Relaxed point defects in Y2HfO5 (Cmcm)

Each is one defect in a periodic cell, named by the atoms that it adds and removes. Nearby atoms may have rearranged, and its site needn't be the most stable one. Unless it was free, the lattice is the bulk crystal's, which may come from another functional.

One Y vacancy (Hf10O50Y19, charge -3), loosely relaxed in r2SCAN:
79
Lattice="0 0 -10.8348 0 11.1871 0 10.2271 5.5936 0" pbc="T T T"
Y 2.044 7.158 -10.121
Y 6.189 7.174 -10.1
Y 4.034 12.768 -10.1
Y 8.179 12.751 -10.121
O 4.106 7.944 -9.884
O 6.117 13.536 -9.884
O 2.105 2.45 -9.839
O 8.118 8.045 -9.839
O 10.225 13.417 -9.828
O 6.124 5.046 -9.524
O 1.995 5.094 -9.518
O 0.003 10.533 -9.49
O 4.103 10.64 -9.525
O 8.227 10.687 -9.518
Hf 1.988 3.607 -8.162
Hf 8.235 9.201 -8.161
O 4.148 2.953 -8.086
Hf 6.136 3.601 -8.118
O 2.062 8.531 -8.107
O 6.076 8.547 -8.086
Hf 4.088 9.196 -8.118
O 8.163 14.123 -8.107
Hf 10.226 14.782 -8.141
O 10.225 8.855 -7.925
O 6.158 5.044 -6.704
O 2.189 5.054 -6.691
O 4.068 10.638 -6.704
O 8.036 10.648 -6.69
O 10.225 16.169 -6.686
O 2.067 2.317 -6.401
O 8.156 7.912 -6.4
Y 10.225 7.14 -6.285
O -0.001 7.881 -6.306
O 4.075 7.943 -6.335
O 6.15 13.536 -6.335
Y 2.038 7.139 -6.114
Y 6.126 7.16 -6.141
Y 8.187 12.733 -6.113
Y 4.099 12.755 -6.141
Y 2.041 4.014 -4.719
Y 6.146 4.025 -4.687
Y 4.08 9.619 -4.687
Y 8.183 9.608 -4.718
Y 0 9.67 -4.66
O 10.226 8.875 -4.556
O 4.106 3.244 -4.465
O 6.119 8.837 -4.464
O 2.039 8.856 -4.423
O 8.187 14.451 -4.423
O 0 0.619 -4.312
O 2.041 6.129 -4.101
O 6.09 6.13 -4.12
O 4.136 11.725 -4.12
O 8.184 11.723 -4.101
Hf -0.001 1.972 -2.759
O 2.086 2.557 -2.761
O 8.139 8.15 -2.762
Hf 2.022 7.557 -2.673
Hf 6.139 7.569 -2.702
O 4.08 8.219 -2.7
Hf 4.086 13.164 -2.702
Hf 8.203 13.151 -2.672
O 10.226 13.737 -2.691
O 6.145 13.814 -2.699
O 10.224 6.007 -1.64
O 2.108 6.123 -1.278
O 6.127 6.133 -1.289
O 10.225 9.095 -1.343
O 4.096 11.728 -1.29
O 8.116 11.717 -1.277
O 4.086 3.256 -0.979
O 6.139 8.848 -0.98
O 2.034 8.859 -0.946
O 8.191 14.453 -0.945
Y 1.972 3.956 -0.66
Y 6.132 4.026 -0.705
Y 4.092 9.621 -0.707
Y 8.252 9.551 -0.66
Y -0.001 9.772 -0.62

One Y vacancy (Hf10O50Y19, charge -2, atomic moments summing to 0.9 μB), loosely relaxed in r2SCAN:
79
Lattice="0 0 -10.8348 0 11.1871 0 10.2271 5.5936 0" pbc="T T T"
Y 2.05 7.149 -10.11
Y 6.174 7.163 -10.094
Y 8.175 12.743 -10.11
Y 4.049 12.757 -10.093
O 4.099 7.944 -9.882
O 6.124 13.537 -9.881
O 10.225 13.461 -9.861
O 2.116 2.451 -9.836
O 8.107 8.044 -9.836
O 0.002 10.534 -9.552
O 6.113 5.042 -9.528
O 1.981 5.087 -9.505
O 4.113 10.635 -9.529
O 8.241 10.68 -9.505
Hf 1.994 3.597 -8.151
Hf 8.229 9.191 -8.151
O 4.139 2.952 -8.082
Hf 6.129 3.606 -8.117
O 2.051 8.549 -8.117
O 6.086 8.546 -8.082
Hf 4.094 9.2 -8.117
O 8.173 14.143 -8.116
Hf 10.226 14.809 -8.145
O 10.226 8.805 -7.886
O 6.157 5.043 -6.701
O 2.186 5.056 -6.694
O 0 10.605 -6.672
O 4.068 10.637 -6.701
O 8.04 10.649 -6.694
O 2.063 2.316 -6.372
O 8.161 7.909 -6.372
Y 10.226 7.155 -6.259
O 4.072 7.943 -6.341
O 6.152 13.536 -6.34
O 10.226 13.498 -6.323
Y 2.042 7.141 -6.131
Y 6.119 7.153 -6.14
Y 4.105 12.747 -6.14
Y 8.183 12.735 -6.13
Y 2.082 4.034 -4.732
Y 6.154 4.031 -4.687
Y -0.001 9.603 -4.67
Y 4.071 9.624 -4.688
Y 8.144 9.628 -4.732
O 4.116 3.249 -4.465
O -0.001 3.272 -4.537
O 6.109 8.842 -4.465
O 2.039 8.841 -4.43
O 8.186 14.435 -4.43
O 10.226 6.162 -4.171
O 2.036 6.13 -4.111
O 6.107 6.137 -4.117
O 4.118 11.731 -4.117
O 8.19 11.724 -4.111
Hf -0.001 2.145 -2.792
O 2.074 2.615 -2.761
O 8.15 8.208 -2.761
Hf 2.035 7.548 -2.678
Hf 6.134 7.575 -2.702
O -0.001 8.134 -2.693
O 4.084 8.207 -2.697
Hf 8.191 13.142 -2.678
Hf 4.091 13.169 -2.701
O 6.141 13.799 -2.696
O 0.001 0.333 -1.883
O 2.098 6.124 -1.273
O 6.155 6.14 -1.29
O 4.07 11.734 -1.289
O 8.126 11.718 -1.273
O 10.225 9.029 -1.247
O 4.088 3.254 -0.97
O 6.136 8.847 -0.971
O 2.037 8.848 -0.945
O 8.188 14.442 -0.944
Y 6.132 4.032 -0.707
Y 4.092 9.626 -0.708
Y 1.999 3.974 -0.642
Y 8.224 9.568 -0.642
Y -0.001 9.677 -0.641

One Hf vacancy (Hf9O50Y20, charge -4), loosely relaxed in r2SCAN:
79
Lattice="0 0 -10.8348 0 11.1871 0 10.2271 5.5936 0" pbc="T T T"
O 0.001 7.701 -10.266
Y 0.003 1.523 -10.119
Y 6.18 7.129 -10.13
Y 2.028 7.207 -10.07
Y 4.052 12.724 -10.131
Y 8.201 12.801 -10.069
O 4.191 7.957 -9.979
O 6.039 13.549 -9.98
O 2.045 2.372 -9.886
O 8.187 7.964 -9.885
O 0.015 10.739 -9.675
O 6.111 5.03 -9.534
O 2.079 5.055 -9.532
O 4.122 10.625 -9.535
O 8.152 10.648 -9.532
O 4.061 2.905 -8.127
O 0.002 3.048 -8.127
Hf 6.105 3.544 -8.127
Hf 2.032 3.619 -8.127
O 2.353 8.262 -8.126
O 6.169 8.499 -8.127
Hf 4.126 9.141 -8.126
Hf 8.198 9.213 -8.127
O 7.878 13.857 -8.127
O 6.109 5.029 -6.719
O 2.079 5.054 -6.722
O 4.119 10.625 -6.718
O 8.151 10.649 -6.722
O 10.21 16.333 -6.577
O 2.044 2.37 -6.368
O 8.186 7.967 -6.367
O 4.191 7.957 -6.275
O 6.04 13.55 -6.273
Y 2.028 7.207 -6.183
Y 8.203 12.802 -6.185
Y 0 1.524 -6.135
Y 6.18 7.129 -6.124
Y 4.052 12.724 -6.123
O 0.002 7.702 -5.987
Y 0.001 9.631 -4.834
Y 6.12 4.013 -4.697
Y 2.042 4.076 -4.709
Y 4.112 9.607 -4.697
Y 8.189 9.671 -4.709
O 4.059 3.263 -4.44
O 0.002 3.356 -4.431
O 2.083 8.891 -4.416
O 6.173 8.855 -4.44
O 8.149 14.485 -4.413
O 0.009 0.605 -4.087
O 6.162 6.139 -4.114
O 2.172 6.15 -4.113
O 4.069 11.734 -4.114
O 8.06 11.745 -4.114
Hf 0.003 2.013 -2.71
O 2.047 2.646 -2.709
Hf 2.03 7.589 -2.71
Hf 6.161 7.589 -2.71
O 0.002 8.083 -2.709
O 4.144 8.224 -2.709
O 8.185 8.238 -2.71
Hf 4.072 13.184 -2.709
Hf 8.203 13.183 -2.709
O 6.088 13.818 -2.709
O 6.161 6.139 -1.304
O 2.171 6.151 -1.305
O 10.222 6.198 -1.333
O 4.067 11.734 -1.305
O 8.061 11.744 -1.305
O 4.059 3.263 -0.979
O 0.003 3.355 -0.988
O 2.084 8.891 -1.004
O 6.173 8.855 -0.979
O 8.149 14.484 -1.003
Y 6.12 4.012 -0.721
Y 2.043 4.077 -0.71
Y 4.112 9.608 -0.722
Y 8.189 9.669 -0.71
Y 0.004 9.632 -0.584

One Hf vacancy (Hf9O50Y20, charge -3, atomic moments summing to 0.9 μB), loosely relaxed in r2SCAN:
79
Lattice="0 0 -10.8348 0 11.1871 0 10.2271 5.5936 0" pbc="T T T"
O 0.002 7.744 -10.244
Y 0.002 1.592 -10.118
Y 6.175 7.129 -10.13
Y 2.036 7.207 -10.066
Y 4.057 12.723 -10.132
Y 8.195 12.801 -10.066
O 4.188 7.955 -9.978
O 6.043 13.548 -9.979
O 2.041 2.373 -9.887
O 8.19 7.967 -9.886
O 0.004 10.741 -9.612
O 6.122 5.031 -9.534
O 2.073 5.054 -9.537
O 4.109 10.626 -9.535
O 8.159 10.649 -9.537
O 4.06 2.914 -8.127
O 0.002 3.035 -8.127
Hf 6.108 3.549 -8.127
Hf 2.05 3.628 -8.127
O 2.344 8.274 -8.127
O 6.17 8.51 -8.127
Hf 4.122 9.145 -8.127
Hf 8.18 9.222 -8.127
O 7.887 13.867 -8.127
O 6.121 5.031 -6.719
O 2.071 5.054 -6.716
O 4.108 10.626 -6.719
O 8.159 10.649 -6.717
O 10.223 16.335 -6.639
O 2.041 2.373 -6.367
O 8.19 7.968 -6.367
O 4.188 7.955 -6.275
O 6.043 13.548 -6.274
Y 2.036 7.207 -6.187
Y 8.196 12.802 -6.187
Y 0.002 1.594 -6.136
Y 6.175 7.129 -6.124
Y 4.057 12.723 -6.122
O 0.003 7.746 -6.01
Y 0.002 9.58 -4.793
Y 6.115 4.015 -4.7
Y 2.044 4.075 -4.698
Y 4.117 9.61 -4.699
Y 8.187 9.669 -4.698
O 0.002 3.308 -4.441
O 4.056 3.265 -4.434
O 2.083 8.89 -4.422
O 6.176 8.857 -4.435
O 8.149 14.485 -4.42
O 0.003 0.572 -4.128
O 6.161 6.139 -4.117
O 2.141 6.153 -4.111
O 4.071 11.733 -4.116
O 8.092 11.746 -4.112
Hf 0.003 1.975 -2.709
O 2.034 2.619 -2.71
Hf 2.048 7.592 -2.709
Hf 6.16 7.581 -2.71
O 0.002 8.154 -2.709
O 4.137 8.215 -2.709
O 8.198 8.213 -2.71
Hf 4.073 13.175 -2.71
Hf 8.185 13.185 -2.709
O 6.095 13.808 -2.709
O 0 0.572 -1.292
O 6.16 6.139 -1.302
O 2.141 6.152 -1.307
O 4.07 11.733 -1.303
O 8.091 11.746 -1.307
O 0.002 3.308 -0.979
O 4.056 3.265 -0.985
O 2.082 8.89 -0.997
O 6.176 8.857 -0.984
O 8.149 14.484 -0.997
Y 6.115 4.016 -0.719
Y 2.043 4.075 -0.721
Y 4.117 9.61 -0.719
Y 8.188 9.668 -0.721
Y 0.002 9.582 -0.622

One interstitial O atom (Hf10O51Y20, charge -2), loosely relaxed in r2SCAN:
81
Lattice="0 0 -10.8348 0 11.1871 0 10.2271 5.5936 0" pbc="T T T"
Y 2.045 7.097 -10.147
Y 10.217 7.102 -10.116
Y 6.112 7.208 -10.083
Y 4.1 12.702 -10.116
Y 8.206 12.802 -10.088
O 2.045 2.315 -9.915
O 0.038 8.002 -9.922
O 4.049 8.006 -9.916
O 8.203 7.961 -9.943
O 6.118 13.553 -9.938
O 2.046 4.989 -9.56
O 4.49 10.634 -9.63
O 8.241 10.663 -9.551
O 9.816 16.223 -9.633
O 6.072 5.07 -9.549
O 2.035 10.465 -8.443
Hf 0.339 9.398 -8.198
Hf 3.728 9.405 -8.2
O 0.009 2.919 -8.138
O 4.082 2.922 -8.137
Hf 2.045 3.557 -8.146
Hf 6.149 3.607 -8.147
O 2.038 8.052 -8.133
O 6.266 8.465 -8.149
Hf 8.175 9.199 -8.148
O 8.066 14.069 -8.148
O 2.046 4.985 -6.723
O 6.103 5.067 -6.739
O 4.239 10.66 -6.691
O 8.213 10.66 -6.739
O 10.066 16.251 -6.689
O 2.046 2.313 -6.365
O 0.034 8.008 -6.392
O 4.053 8.013 -6.398
O 6.125 13.554 -6.35
O 8.196 7.961 -6.346
Y 6.101 7.211 -6.216
Y 8.215 12.801 -6.212
Y 2.046 7.098 -6.144
Y 10.215 7.143 -6.144
Y 4.104 12.739 -6.144
Y 2.046 4.01 -4.71
Y 6.134 4.05 -4.734
Y 4.102 9.614 -4.731
Y 8.186 9.641 -4.733
Y 10.215 15.206 -4.73
O 0.001 3.258 -4.461
O 4.093 3.259 -4.463
O 2.046 8.839 -4.453
O 6.147 8.862 -4.467
O 8.171 14.456 -4.466
O 6.132 6.154 -4.159
O 8.185 11.747 -4.159
O 0.018 0.541 -4.126
O 2.047 6.103 -4.112
O 4.077 11.729 -4.125
Hf 0.003 1.975 -2.72
O 2.046 2.612 -2.73
Hf 2.046 7.563 -2.72
Hf 6.149 7.562 -2.731
O 4.102 8.182 -2.73
O 8.192 8.192 -2.73
Hf 4.09 13.163 -2.72
Hf 8.169 13.157 -2.732
O 6.125 13.786 -2.728
O 10.215 13.773 -2.73
O 0.07 0.543 -1.317
O 2.046 6.096 -1.335
O 6.137 6.15 -1.306
O 4.022 11.732 -1.316
O 8.179 11.743 -1.306
O 4.094 3.25 -0.983
O 2.045 8.842 -1.009
O 10.225 8.842 -0.985
O 6.152 8.854 -1.002
O 8.163 14.448 -1.005
Y 2.045 3.992 -0.73
Y 6.128 4.046 -0.715
Y 4.114 9.618 -0.743
Y 8.19 9.637 -0.718
Y 10.2 15.21 -0.745

One interstitial O atom (Hf10O51Y20, charge -1, atomic moments summing to 0.8 μB), loosely relaxed in r2SCAN:
81
Lattice="0 0 -10.8348 0 11.1871 0 10.2271 5.5936 0" pbc="T T T"
Y 2.045 7.101 -10.15
Y 10.216 7.136 -10.128
Y 6.113 7.187 -10.105
Y 4.101 12.731 -10.128
Y 8.203 12.779 -10.107
O 2.045 2.322 -9.925
O 0.024 7.976 -9.912
O 4.063 7.978 -9.909
O 8.179 7.954 -9.919
O 6.138 13.548 -9.919
O 2.047 4.997 -9.567
O 6.114 5.061 -9.558
O 4.295 10.629 -9.617
O 8.202 10.655 -9.558
O 10.018 16.222 -9.618
Hf 2.044 3.567 -8.15
Hf 6.168 3.616 -8.15
Hf 0.199 9.304 -8.155
Hf 3.88 9.306 -8.154
O 2.04 10.636 -8.191
O -0.001 2.943 -8.149
O 4.091 2.943 -8.149
O 2.042 8.201 -8.149
O 6.165 8.545 -8.149
Hf 8.148 9.209 -8.15
O 8.155 14.141 -8.15
O 2.046 4.997 -6.731
O 6.12 5.06 -6.74
O 4.255 10.633 -6.686
O 8.197 10.652 -6.739
O 10.058 16.226 -6.686
O 2.045 2.322 -6.375
O 0.023 7.977 -6.392
O 4.064 7.979 -6.395
O 8.179 7.953 -6.381
O 6.139 13.547 -6.382
Y 10.217 7.141 -6.168
Y 6.112 7.186 -6.195
Y 4.1 12.735 -6.169
Y 8.204 12.778 -6.194
Y 2.045 7.102 -6.15
Y 2.046 4.004 -4.717
Y 6.134 4.043 -4.733
Y 4.1 9.614 -4.709
Y 8.184 9.635 -4.732
Y 10.218 15.207 -4.709
O 4.097 3.244 -4.482
O 2.045 8.833 -4.466
O 6.145 8.848 -4.473
O 10.222 8.838 -4.481
O 8.172 14.442 -4.473
O 6.137 6.147 -4.157
O 8.181 11.74 -4.157
O 0.017 0.542 -4.14
O 2.045 6.108 -4.13
O 4.075 11.73 -4.141
Hf 0 1.972 -2.731
O 2.046 2.608 -2.733
Hf 2.046 7.558 -2.731
Hf 6.15 7.56 -2.732
O 4.099 8.182 -2.732
O 8.188 8.194 -2.732
Hf 4.093 13.159 -2.732
Hf 8.169 13.153 -2.733
O 6.131 13.787 -2.733
O 10.219 13.775 -2.732
O 0.028 0.544 -1.322
O 2.044 6.107 -1.333
O 6.137 6.147 -1.308
O 4.064 11.731 -1.323
O 8.179 11.74 -1.308
O 4.098 3.244 -0.984
O 2.046 8.835 -0.999
O 6.147 8.849 -0.995
O 10.221 8.838 -0.984
O 8.171 14.442 -0.996
Y 4.102 9.614 -0.758
Y 10.215 15.208 -0.759
Y 2.046 4.002 -0.746
Y 6.133 4.043 -0.731
Y 8.184 9.636 -0.731

One interstitial Y atom (Hf10O50Y21, charge +3), loosely relaxed in r2SCAN:
81
Lattice="0 0 -10.8348 0 11.1871 0 10.2271 5.5936 0" pbc="T T T"
Y 1.941 7.22 -10.195
Y 6.209 7.22 -10.195
Y 10.197 7.17 -10.147
Y 4.077 12.733 -10.135
Y 8.182 12.762 -10.144
O 8.193 7.985 -9.885
O 10.186 13.578 -9.886
O 2.035 2.354 -9.849
O 6.118 13.542 -9.849
O 4.075 7.555 -9.59
O 4.078 10.547 -9.604
O 8.196 10.674 -9.553
O 10.187 16.268 -9.555
O 2.296 5.094 -9.46
O 5.859 5.095 -9.459
O 4.074 3.11 -8.128
Hf 1.934 3.503 -8.128
Hf 6.216 3.504 -8.127
Y 4.08 5.704 -8.128
O 2.014 8.617 -8.128
O 6.142 8.615 -8.127
O 10.193 8.603 -8.128
Hf 4.078 9.199 -8.127
Hf 0.005 9.267 -8.128
Hf 8.149 9.267 -8.127
O 8.188 14.203 -8.128
O 2.296 5.094 -6.797
O 5.858 5.095 -6.797
O 4.077 7.554 -6.668
O 4.078 10.546 -6.651
O 8.196 10.675 -6.702
O 10.186 16.268 -6.701
O 2.036 2.353 -6.408
O 8.194 7.985 -6.37
O 6.118 13.542 -6.407
O 10.186 13.578 -6.371
Y 1.943 7.221 -6.062
Y 6.212 7.22 -6.06
Y 10.198 7.17 -6.109
Y 4.078 12.734 -6.121
Y 8.181 12.763 -6.112
Y 2.047 4.042 -4.693
Y 6.107 4.045 -4.695
Y 8.182 9.675 -4.684
Y 10.197 15.268 -4.682
Y 4.078 9.684 -4.6
O 4.078 3.234 -4.494
O 0.002 3.291 -4.468
O 2.049 8.851 -4.477
O 6.105 8.85 -4.476
O 8.151 14.477 -4.468
O 0.002 0.588 -4.115
O 1.968 6.142 -4.127
O 6.185 6.142 -4.125
O 4.076 11.759 -4.111
O 8.153 11.775 -4.116
O 2.051 2.692 -2.71
Hf 2.005 7.573 -2.712
Hf 6.15 7.574 -2.71
Hf 10.217 7.616 -2.711
O 4.077 8.204 -2.71
O 8.165 8.249 -2.71
Hf 4.077 13.219 -2.711
Hf 8.165 13.21 -2.711
O 10.217 13.838 -2.71
O 6.102 13.882 -2.71
O 0.002 0.587 -1.306
O 1.967 6.143 -1.295
O 6.184 6.143 -1.296
O 4.076 11.758 -1.311
O 8.151 11.776 -1.306
O 0.002 3.292 -0.953
O 8.15 14.477 -0.953
O 4.078 3.234 -0.927
O 2.049 8.851 -0.945
O 6.106 8.85 -0.945
Y 4.079 9.684 -0.819
Y 2.047 4.044 -0.728
Y 6.107 4.046 -0.727
Y 8.184 9.676 -0.737
Y 10.196 15.268 -0.739

One interstitial Y atom (Hf10O50Y21, charge +2, atomic moments summing to 0.8 μB), loosely relaxed in r2SCAN:
81
Lattice="0 0 -10.8348 0 11.1871 0 10.2271 5.5936 0" pbc="T T T"
Y 6.195 7.208 -10.152
Y 1.959 7.205 -10.143
Y 10.192 7.173 -10.142
Y 4.077 12.73 -10.141
Y 8.188 12.768 -10.14
O 2.033 2.332 -9.85
O 8.188 7.989 -9.879
O 6.119 13.525 -9.85
O 10.192 13.581 -9.878
O 4.079 7.639 -9.642
O 4.08 10.576 -9.597
O 8.22 10.682 -9.556
O 10.158 16.275 -9.557
O 2.25 5.064 -9.494
O 5.905 5.074 -9.493
O 4.076 3.112 -8.128
Hf 1.95 3.502 -8.128
Hf 6.201 3.509 -8.128
Y 4.073 5.648 -8.128
O 10.198 8.598 -8.128
O 2.006 8.706 -8.128
O 6.147 8.703 -8.128
Hf 4.077 9.215 -8.128
Hf 0.001 9.277 -8.128
Hf 8.153 9.276 -8.128
O 8.181 14.193 -8.128
O 2.25 5.064 -6.762
O 5.904 5.073 -6.763
O 4.079 10.576 -6.658
O 8.22 10.682 -6.699
O 10.157 16.275 -6.698
O 4.079 7.638 -6.615
O 2.033 2.332 -6.406
O 8.188 7.989 -6.377
O 6.119 13.525 -6.406
O 10.192 13.581 -6.378
Y 1.959 7.205 -6.112
Y 6.195 7.208 -6.104
Y 10.192 7.173 -6.114
Y 4.077 12.731 -6.115
Y 8.188 12.768 -6.115
Y 2.043 4.048 -4.695
Y 6.11 4.049 -4.696
Y 8.176 9.668 -4.688
Y 10.206 15.259 -4.689
Y 4.076 9.658 -4.635
O 4.077 3.235 -4.485
O 0 3.287 -4.466
O 2.044 8.849 -4.474
O 6.11 8.851 -4.472
O 8.155 14.476 -4.465
O 0 0.582 -4.116
O 1.985 6.147 -4.13
O 6.169 6.148 -4.128
O 4.077 11.743 -4.113
O 8.153 11.771 -4.116
O 2.05 2.677 -2.711
Hf 2.01 7.574 -2.711
Hf 6.145 7.576 -2.711
Hf 10.22 7.608 -2.711
O 4.077 8.2 -2.71
O 8.171 8.24 -2.71
Hf 4.077 13.198 -2.711
Hf 8.163 13.203 -2.71
O 10.211 13.833 -2.71
O 6.104 13.866 -2.711
O 0 0.582 -1.305
O 1.985 6.147 -1.291
O 6.168 6.148 -1.293
O 4.077 11.742 -1.308
O 8.153 11.771 -1.305
O -0.001 3.287 -0.956
O 8.155 14.476 -0.956
O 4.077 3.234 -0.936
O 2.044 8.849 -0.947
O 6.111 8.851 -0.95
Y 4.076 9.658 -0.786
Y 2.043 4.048 -0.726
Y 6.11 4.049 -0.725
Y 8.177 9.668 -0.733
Y 10.206 15.259 -0.732

One interstitial Hf atom (Hf11O50Y20, charge +4), relaxed in r2SCAN:
81
Lattice="0 0 -10.8348 0 11.1871 0 10.2271 5.5936 0" pbc="T T T"
Y 10.133 7.197 -10.18
Y 4.166 12.792 -10.179
Y 2.036 7.104 -10.137
Y 6.143 7.154 -10.146
Y 8.156 12.747 -10.146
O -0.001 7.95 -9.861
O 4.072 7.95 -9.861
O 8.151 7.953 -9.873
O 6.148 13.547 -9.873
O 2.038 4.879 -9.629
O 6.159 5.062 -9.559
O 8.145 10.656 -9.559
O 2.036 1.777 -9.451
O 0.441 10.68 -9.409
O 3.629 10.68 -9.409
O 4.094 3.02 -8.129
Hf 2.036 3.581 -8.129
Hf 6.115 3.662 -8.129
O 2.036 8.588 -8.13
O 6.121 8.626 -8.129
O 10.205 8.611 -8.129
Hf 4.135 9.057 -8.129
Hf 8.185 9.255 -8.129
Hf 2.035 11.302 -8.131
O 8.178 14.217 -8.129
Hf 10.163 14.649 -8.129
O 0.442 10.679 -6.851
O 2.036 1.776 -6.809
O 3.629 10.68 -6.85
O 6.16 5.062 -6.699
O 8.143 10.655 -6.699
O 2.039 4.878 -6.629
O 0 7.949 -6.397
O 4.072 7.949 -6.398
O 8.151 7.953 -6.385
O 6.148 13.547 -6.385
Y 2.036 7.102 -6.121
Y 6.143 7.153 -6.113
Y 10.132 7.196 -6.079
Y 8.156 12.747 -6.113
Y 4.166 12.791 -6.08
Y 6.138 4.064 -4.686
Y 0.014 9.612 -4.68
Y 4.058 9.612 -4.679
Y 8.162 9.658 -4.686
Y 2.036 4.091 -4.553
O 0.023 3.214 -4.496
O 4.051 3.215 -4.496
O 2.037 8.793 -4.5
O 6.112 8.867 -4.474
O 8.188 14.46 -4.474
O 10.143 6.118 -4.146
O 2.035 6.153 -4.106
O 6.099 6.165 -4.118
O 4.155 11.713 -4.146
O 8.203 11.759 -4.118
O 2.036 2.579 -2.712
Hf 10.185 7.533 -2.711
Hf 2.036 7.616 -2.712
Hf 6.131 7.598 -2.712
O 8.186 8.223 -2.712
O 0.014 8.292 -2.712
O 4.059 8.289 -2.712
Hf 4.116 13.127 -2.711
Hf 8.17 13.192 -2.712
O 6.115 13.815 -2.713
O 10.142 6.118 -1.278
O 2.034 6.152 -1.318
O 6.1 6.165 -1.306
O 4.156 11.712 -1.278
O 8.202 11.759 -1.307
O 6.112 8.867 -0.95
O 8.188 14.461 -0.95
O 0.022 3.214 -0.927
O 4.051 3.216 -0.928
Y 2.036 4.091 -0.869
O 2.036 8.793 -0.924
Y 6.139 4.064 -0.737
Y 0.014 9.612 -0.744
Y 4.058 9.612 -0.744
Y 8.162 9.657 -0.738

One interstitial Hf atom (Hf11O50Y20, charge +3, atomic moments summing to 0.7 μB), loosely relaxed in r2SCAN:
81
Lattice="0 0 -10.8348 0 11.1871 0 10.2271 5.5936 0" pbc="T T T"
Y 2.037 7.1 -10.143
Y 6.146 7.159 -10.144
Y 10.147 7.179 -10.139
Y 4.153 12.777 -10.149
Y 8.152 12.751 -10.145
O -0.001 7.926 -9.858
O 4.072 7.933 -9.857
O 8.153 7.957 -9.864
O 6.145 13.551 -9.866
O 2.039 4.907 -9.626
O 6.179 5.069 -9.561
O 8.119 10.662 -9.561
O 2.039 1.861 -9.511
O 0.412 10.652 -9.446
O 3.66 10.664 -9.444
O 4.102 3.085 -8.129
Hf 2.037 3.591 -8.13
Hf 6.115 3.669 -8.129
O 2.036 8.599 -8.129
O 6.112 8.621 -8.129
O 10.198 8.687 -8.129
Hf 4.123 9.068 -8.129
Hf 8.184 9.263 -8.129
Hf 2.026 11.277 -8.129
O 8.185 14.211 -8.129
Hf 10.174 14.651 -8.129
O 0.412 10.651 -6.813
O 3.66 10.663 -6.814
O 2.04 1.861 -6.748
O 6.179 5.069 -6.698
O 8.118 10.662 -6.697
O 2.04 4.906 -6.632
O 0 7.926 -6.401
O 4.073 7.933 -6.402
O 8.154 7.957 -6.393
O 6.145 13.551 -6.393
Y 2.037 7.1 -6.116
Y 6.146 7.159 -6.115
Y 10.148 7.179 -6.119
Y 4.154 12.776 -6.109
Y 8.152 12.751 -6.114
Y 6.131 4.055 -4.692
Y 0.013 9.613 -4.69
Y 4.06 9.615 -4.69
Y 8.17 9.648 -4.691
Y 2.035 4.065 -4.578
O 0.017 3.215 -4.491
O 4.056 3.219 -4.489
O 2.037 8.792 -4.491
O 6.113 8.865 -4.471
O 8.187 14.459 -4.472
O 2.037 6.136 -4.105
O 10.157 6.116 -4.144
O 6.095 6.161 -4.118
O 4.143 11.711 -4.142
O 8.205 11.753 -4.118
O 2.036 2.57 -2.712
Hf 10.187 7.534 -2.712
Hf 2.037 7.601 -2.712
Hf 6.128 7.592 -2.712
O 8.178 8.217 -2.712
O 0.013 8.28 -2.712
O 4.061 8.28 -2.712
Hf 4.114 13.131 -2.712
Hf 8.173 13.185 -2.712
O 6.123 13.81 -2.712
O 2.037 6.135 -1.319
O 10.156 6.116 -1.279
O 6.095 6.16 -1.305
O 4.142 11.712 -1.282
O 8.205 11.753 -1.306
O 6.113 8.866 -0.953
O 8.187 14.459 -0.952
O 0.017 3.214 -0.932
O 4.057 3.219 -0.936
O 2.037 8.792 -0.933
Y 2.036 4.064 -0.845
Y 6.132 4.055 -0.732
Y 0.013 9.613 -0.734
Y 4.06 9.615 -0.733
Y 8.17 9.648 -0.733

O in place of one Y atom (Hf10O51Y19, charge +1), loosely relaxed in r2SCAN:
80
Lattice="0 0 -10.8348 0 11.1871 0 10.2271 5.5936 0" pbc="T T T"
O 0.012 1.045 -10.473
Y 6.158 7.141 -10.114
Y 2.047 7.181 -10.111
Y 4.065 12.737 -10.114
Y 8.178 12.777 -10.112
O 2.045 2.399 -9.861
O 4.083 7.922 -9.884
O 8.174 7.992 -9.855
O -0.001 8.206 -9.907
O 6.14 13.513 -9.883
O 0.051 11.087 -9.8
O 6.138 5.029 -9.546
O 1.954 5.089 -9.508
O 4.091 10.624 -9.545
O 8.273 10.684 -9.504
O 4.086 2.956 -8.138
Hf 1.975 3.608 -8.122
Hf 6.1 3.604 -8.128
O 6.135 8.549 -8.138
O 2.026 8.555 -8.102
Hf 4.124 9.197 -8.128
Hf 8.252 9.2 -8.122
O 8.2 14.147 -8.101
Hf 10.226 14.675 -7.96
O -0.001 3.143 -7.891
O 2.146 5.04 -6.69
O 6.144 5.028 -6.713
O 4.081 10.622 -6.715
O 8.083 10.632 -6.687
O 10.224 16.214 -6.733
O 2.046 2.322 -6.351
O 4.103 7.926 -6.382
O 8.179 7.914 -6.35
O 6.121 13.518 -6.384
O 10.225 13.474 -6.389
Y 0 1.572 -6.166
Y 2.102 7.117 -6.124
Y 6.144 7.134 -6.142
Y 4.082 12.728 -6.142
Y 8.121 12.71 -6.121
Y 2.093 4.021 -4.709
Y 6.141 4.025 -4.703
Y 4.084 9.622 -4.704
Y 8.132 9.615 -4.709
Y 0 9.62 -4.65
O 4.111 3.235 -4.461
O 2.034 8.82 -4.474
O 6.115 8.828 -4.462
O 10.226 8.835 -4.488
O 8.193 14.412 -4.472
O 2.058 6.12 -4.117
O 6.125 6.125 -4.127
O 4.097 11.719 -4.128
O 8.167 11.711 -4.114
O 10.225 6.076 -3.928
Hf 0 2.165 -2.777
O 2.063 2.599 -2.741
Hf 2.086 7.539 -2.711
Hf 6.142 7.557 -2.709
O 0 8.208 -2.705
O 4.089 8.194 -2.707
O 8.161 8.192 -2.741
Hf 4.085 13.149 -2.708
Hf 8.14 13.13 -2.709
O 6.137 13.783 -2.706
O 6.165 6.126 -1.294
O 2.08 6.16 -1.261
O 10.226 9.096 -1.258
O 4.059 11.719 -1.293
O 8.148 11.752 -1.259
O 0.002 0.707 -1.013
O 4.075 3.239 -0.96
O 6.15 8.831 -0.958
O 2.043 8.865 -0.979
O 8.184 14.46 -0.979
Y 0.001 9.542 -0.854
Y 2 4.019 -0.678
Y 6.111 4.027 -0.722
Y 4.114 9.621 -0.725
Y 8.226 9.61 -0.673
